Relaxed structures: CuAu(101) on Al2SiO5(101) (andalusite structure)

The metal film is strained to fit the substrate, and the learned potential PET-MAD placed it. DFT then relaxed the substrate's upper half and the film's two nearest planes, with the rest of the film rigid.

The interface (16 Al, 24 Au, 24 Cu, 40 O and 8 Si atoms), relaxed in r2SCAN+rVV10:
112
Lattice="0 7.8791 0 -9.5476 0 0 0 0 28.3756" pbc="T T F"
O -7.305 1.103 5.501
O -2.531 2.836 5.5
O -4.543 0.967 5.743
O -9.317 2.972 5.743
Al -6.015 0.348 6.413
Si -3.377 1.837 6.405
Si -8.151 2.102 6.405
Al -1.241 3.59 6.412
O -2.306 0.673 6.986
O -7.08 3.266 6.986
O -2.129 5.022 7.153
O -6.903 6.795 7.153
Al -7.286 5.05 7.293
Al -2.513 6.768 7.293
O -8.707 1.139 7.701
O -3.933 2.8 7.701
O -8.966 5.073 7.666
O -4.192 6.745 7.666
O -6.07 1.129 8.038
O -1.296 2.809 8.037
Al -0.879 1.085 8.238
Al -5.653 2.854 8.237
O -5.854 4.717 8.269
O -1.081 7.101 8.269
Al -7.319 0.048 8.715
Al -2.545 3.891 8.715
Si -4.902 5.906 8.825
Si -0.128 5.912 8.825
O -3.765 5.032 9.601
O -8.539 6.787 9.601
O -1.005 4.984 9.797
O -5.779 6.835 9.797
O -0.862 1.041 10.091
O -5.636 2.897 10.091
O -7.644 1.109 10.288
O -2.869 2.83 10.287
Al -8.912 0.01 11.108
Si -6.513 1.976 11.117
Si -1.739 1.963 11.117
Al -4.139 3.928 11.108
Al -0.955 5.007 11.599
Al -5.729 6.81 11.598
O -5.571 0.795 11.71
O -0.796 3.144 11.709
O -5.395 5.041 11.804
O -0.62 6.775 11.804
O -2.695 4.992 12.075
O -7.47 6.823 12.075
O -2.411 1.098 12.335
O -7.186 2.841 12.336
O -9.248 1.071 12.611
O -4.474 2.867 12.61
O -9.036 4.705 12.698
O -4.26 7.111 12.694
Al -4.168 1.102 12.837
Al -8.942 2.836 12.838
Al -5.591 4.098 13.334
Si -8.07 5.887 13.275
Si -3.296 5.929 13.275
Al -0.817 7.719 13.334
O -6.917 5.071 14.071
O -2.143 6.746 14.07
O -4.156 4.946 14.232
O -8.929 6.872 14.231
Au -5.305 0.739 15.291
Au -0.542 3.213 15.307
Cu -7.913 1.947 16.012
Cu -3.135 2.004 16.012
Cu -7.877 4.519 16.031
Cu -3.257 4.534 16.039
Cu -8.03 7.294 16.037
Cu -3.103 7.309 16.029
Au -0.78 0.727 16.185
Au -5.555 3.219 16.19
Au -0.747 5.727 16.264
Au -5.522 6.107 16.262
Au -7.346 0.656 18.252
Au -2.631 0.669 18.339
Au -7.406 3.278 18.34
Au -2.573 3.291 18.254
Au -7.454 5.91 18.294
Au -2.681 5.916 18.293
Cu -5 1.964 18.395
Cu -0.227 1.983 18.393
Cu -0.249 4.539 18.406
Cu -5.025 4.587 18.368
Cu -0.25 7.242 18.369
Cu -5.023 7.288 18.407
Au -9.154 0.661 20.588
Au -4.38 0.661 20.588
Cu -6.767 1.974 20.588
Cu -1.993 1.974 20.588
Au -9.154 3.287 20.588
Au -4.38 3.287 20.588
Cu -6.767 4.6 20.588
Cu -1.993 4.6 20.588
Au -9.154 5.913 20.588
Au -4.38 5.913 20.588
Cu -6.767 7.227 20.588
Cu -1.993 7.227 20.588
Au -6.258 0.661 22.804
Au -1.484 0.661 22.804
Cu -8.645 1.974 22.804
Cu -3.871 1.974 22.804
Au -6.258 3.287 22.804
Au -1.484 3.287 22.804
Cu -8.645 4.6 22.804
Cu -3.871 4.6 22.804
Au -6.258 5.913 22.804
Au -1.484 5.913 22.804
Cu -8.645 7.227 22.804
Cu -3.871 7.227 22.804

The strained film alone (24 Au and 24 Cu atoms), relaxed in r2SCAN+rVV10:
48
Lattice="0 7.8791 0 -9.5476 0 0 0 0 28.3756" pbc="T T F"
Au -5.584 0.658 16.02
Au -0.822 0.661 16.04
Au -5.586 3.285 16.042
Au -0.791 3.288 16.031
Cu -8.023 1.972 16.141
Cu -8.022 4.602 16.143
Cu -3.263 4.596 16.145
Au -5.594 5.916 16.053
Au -0.818 5.913 16.052
Cu -8.039 7.231 16.142
Cu -3.259 7.225 16.143
Cu -3.267 1.968 16.15
Cu -4.945 1.973 18.309
Cu -0.171 1.973 18.306
Cu -4.95 4.596 18.313
Cu -0.171 4.592 18.303
Cu -4.946 7.23 18.308
Cu -0.176 7.232 18.313
Au -7.328 0.66 18.358
Au -2.558 0.659 18.363
Au -7.331 3.286 18.363
Au -2.553 3.286 18.36
Au -7.34 5.914 18.364
Au -2.563 5.911 18.365
Au -9.154 0.661 20.588
Au -4.38 0.661 20.588
Cu -6.767 1.974 20.588
Cu -1.993 1.974 20.588
Au -9.154 3.287 20.588
Au -4.38 3.287 20.588
Cu -6.767 4.6 20.588
Cu -1.993 4.6 20.588
Au -9.154 5.913 20.588
Au -4.38 5.913 20.588
Cu -6.767 7.227 20.588
Cu -1.993 7.227 20.588
Au -6.258 0.661 22.804
Au -1.484 0.661 22.804
Cu -8.645 1.974 22.804
Cu -3.871 1.974 22.804
Au -6.258 3.287 22.804
Au -1.484 3.287 22.804
Cu -8.645 4.6 22.804
Cu -3.871 4.6 22.804
Au -6.258 5.913 22.804
Au -1.484 5.913 22.804
Cu -8.645 7.227 22.804
Cu -3.871 7.227 22.804

The substrate's slab alone (16 Al, 40 O and 8 Si atoms), relaxed in r2SCAN+rVV10:
64
Lattice="0 7.8791 0 -9.5476 0 0 0 0 28.3756" pbc="T T F"
O -7.305 1.103 5.501
O -2.531 2.836 5.5
O -4.543 0.967 5.743
O -9.317 2.972 5.743
Al -6.015 0.348 6.413
Si -3.377 1.837 6.405
Si -8.151 2.102 6.405
Al -1.241 3.59 6.412
O -2.306 0.673 6.986
O -7.08 3.266 6.986
O -2.129 5.022 7.153
O -6.903 6.795 7.153
Al -7.286 5.05 7.293
Al -2.513 6.768 7.293
O -8.707 1.139 7.701
O -3.933 2.8 7.701
O -8.966 5.073 7.666
O -4.192 6.745 7.666
O -6.07 1.129 8.038
O -1.296 2.809 8.037
Al -0.879 1.085 8.238
Al -5.653 2.854 8.237
O -5.854 4.717 8.269
O -1.081 7.101 8.269
Al -7.319 0.048 8.715
Al -2.545 3.891 8.715
Si -4.902 5.906 8.825
Si -0.128 5.912 8.825
O -3.765 5.032 9.601
O -8.539 6.787 9.601
O -1.005 4.984 9.797
O -5.779 6.835 9.797
O -0.839 1.034 10.058
O -5.613 2.905 10.058
O -7.657 1.057 10.276
O -2.884 2.881 10.275
Si -6.51 1.969 11.016
Si -1.737 1.969 11.016
Al -4.069 4.01 11.166
Al -8.842 7.807 11.167
O -5.556 0.79 11.596
O -0.783 3.148 11.596
Al -0.968 5.017 11.636
Al -5.742 6.8 11.636
O -5.322 5.077 11.841
O -0.548 6.739 11.84
O -2.454 1.123 12.16
O -7.228 2.814 12.16
O -2.687 5.092 12.177
O -7.461 6.725 12.177
Al -4.121 1.123 12.566
Al -8.896 2.815 12.566
O -9.267 1.071 12.727
O -4.493 2.867 12.727
O -9.099 4.597 12.885
O -4.325 7.22 12.885
Al -5.369 4.298 13.468
Si -8.02 5.753 13.466
Si -3.245 6.063 13.467
Al -0.595 7.519 13.468
O -6.858 4.879 14.127
O -2.083 6.937 14.127
O -4.089 5.066 14.378
O -8.862 6.75 14.377

The strained film alone (24 Au and 24 Cu atoms), relaxed in r2SCAN+rVV10:
48
Lattice="0 7.8791 0 -9.5476 0 0 0 0 28.3756" pbc="T T F"
Cu -6.829 1.173 16.637
Cu -2.055 1.173 16.637
Au -9.159 2.486 16.563
Au -4.385 2.486 16.563
Cu -6.829 3.799 16.637
Cu -2.055 3.799 16.637
Au -9.159 5.113 16.563
Au -4.385 5.113 16.563
Cu -6.829 6.426 16.637
Cu -2.055 6.426 16.637
Au -9.159 7.739 16.563
Au -4.385 7.739 16.563
Cu -8.551 1.173 18.815
Cu -3.777 1.173 18.815
Cu -8.551 3.799 18.815
Cu -3.777 3.799 18.815
Cu -8.551 6.426 18.815
Cu -3.777 6.426 18.815
Au -6.163 2.486 18.865
Au -1.389 2.486 18.865
Au -6.163 5.112 18.865
Au -1.389 5.112 18.865
Au -6.163 7.738 18.865
Au -1.389 7.738 18.865
Cu -5.661 1.175 21.093
Cu -0.887 1.175 21.093
Au -8.047 2.489 21.093
Au -3.274 2.489 21.093
Cu -5.661 3.802 21.093
Cu -0.887 3.802 21.093
Au -8.047 5.115 21.093
Au -3.274 5.115 21.093
Cu -5.661 6.428 21.093
Cu -0.887 6.428 21.093
Au -8.047 7.741 21.093
Au -3.274 7.741 21.093
Cu -7.539 1.175 23.309
Cu -2.765 1.175 23.309
Au -5.152 2.489 23.309
Au -0.378 2.489 23.309
Cu -7.539 3.802 23.309
Cu -2.765 3.802 23.309
Au -5.152 5.115 23.309
Au -0.378 5.115 23.309
Cu -7.539 6.428 23.309
Cu -2.765 6.428 23.309
Au -5.152 7.741 23.309
Au -0.378 7.741 23.309
